Relaxed crystal structures

V7Pd (Im-3m), relaxed in PBE:
{"group": "Im-3m", "cell": {"a": 6.01}, "sites": [["Pd", "2a", 0, 0, 0], ["V", "6b", 0, 0.5, 0.5], ["V", "8c", 0.25, 0.25, 0.25]]}

V6Pd (Cmmm), relaxed in PBE:
{"group": "Cmmm", "cell": {"a": 4.79, "b": 8.696, "c": 4.751}, "sites": [["Pd", "2b", 0.5, 0, 0], ["V", "4e", 0.25, 0.25, 0], ["V", "4k", 0, 0, 0.26], ["V", "4j", 0, 0.328, 0.5]]}

V (P6/mmm), no spin, relaxed in PBE:
{"group": "P6/mmm", "cell": {"a": 4.826, "c": 4.799}, "sites": [["V", "2c", "1/3", "2/3", 0], ["V", "2e", 0, 0, 0.2355], ["V", "3g", 0.5, 0, 0.5]]}

V5Pd (F-43m), relaxed in PBE:
{"group": "F-43m", "cell": {"a": 6.96}, "sites": [["Pd", "4a", 0, 0, 0], ["V", "4c", 0.25, 0.25, 0.25], ["V", "16e", 0.6229, 0.6229, 0.6229]]}

V5Pd (C2/m), relaxed in PBE:
{"group": "C2/m", "cell": {"a": 9.122, "b": 4.23, "c": 5.228, "beta": 125.55}, "sites": [["Pd", "2a", 0, 0, 0], ["V", "2c", 0, 0, 0.5], ["V", "4i", 0.326, 0, -0.0003], ["V", "4i", 0.3404, 0, 0.5046]]}

V5Pd (P-3m1), no spin, relaxed in PBE:
{"group": "P-3m1", "cell": {"a": 4.252, "c": 5.243}, "sites": [["Pd", "1a", 0, 0, 0], ["V", "1b", 0, 0, 0.5], ["V", "2d", "1/3", "2/3", 0.1812], ["V", "2d", "1/3", "2/3", 0.662]]}

V5Pd (P6322), relaxed in PBE:
{"group": "P6_322", "cell": {"a": 4.646, "c": 8.989}, "sites": [["Pd", "2c", "1/3", "2/3", 0.25], ["V", "2b", 0, 0, 0.25], ["V", "2d", "1/3", "2/3", 0.75], ["V", "6g", 0.33, 0, 0]]}

V7Pd (Pm-3), relaxed in PBE:
{"group": "Pm-3", "cell": {"a": 4.793}, "sites": [["Pd", "1a", 0, 0, 0], ["V", "1b", 0.5, 0.5, 0.5], ["V", "6f", 0.2548, 0, 0.5]]}

V (Pm-3n), no spin, relaxed in PBE:
{"group": "Pm-3n", "cell": {"a": 4.787}, "sites": [["V", "2a", 0, 0, 0], ["V", "6c", 0.25, 0, 0.5]]}

V6Pd (R-3), relaxed in PBE:
{"group": "R-3", "cell": {"a": 7.328, "c": 6.313}, "sites": [["Pd", "3a", 0, 0, 0], ["V", "18f", 0.4203, 0.1694, -0.011]]}
